Relaxed surfaces of NaAs2Co4Be2 (P4/mmm)

Miller indices refer to the conventional cell with roughly a = 3.7 Å, c = 8.8 Å. A slab's termination, or an adsorbate's site, needn't be the most stable one. Unless it was free, the lattice is the bulk crystal's, which may come from another functional.

A (001) slab (8 As, 8 Be, 16 Co and 4 Na atoms), relaxed in r2SCAN:
36
Lattice="5.2444 0 0 0 5.2444 0 0 0 31.5618" pbc="T T F"
Na 0 0 7.719
As 2.622 0 8.88
As 0 2.622 8.88
Co 1.33 1.33 10.235
Co 3.915 1.33 10.234
Co 1.33 3.915 10.234
Co 3.915 3.915 10.235
Be 0 0 11.546
Be 2.622 0 11.558
Be 0 2.622 11.558
Be 2.622 2.622 11.57
Co 1.31 1.31 12.86
Co 3.935 1.31 12.86
Co 1.31 3.935 12.86
Co 3.935 3.935 12.86
As 2.622 0 14.2
As 0 2.622 14.2
Na 0 0 15.777
Na 2.622 2.622 15.785
As 2.622 0 17.362
As 0 2.622 17.362
Co 1.312 1.312 18.701
Co 3.932 1.312 18.701
Co 1.312 3.932 18.701
Co 3.932 3.932 18.701
Be 0 0 19.992
Be 2.622 0 20.004
Be 0 2.622 20.004
Be 2.622 2.622 20.016
Co 1.292 1.292 21.327
Co 3.952 1.292 21.327
Co 1.292 3.952 21.327
Co 3.952 3.952 21.327
As 2.622 0 22.682
As 0 2.622 22.682
Na 2.622 2.622 23.843
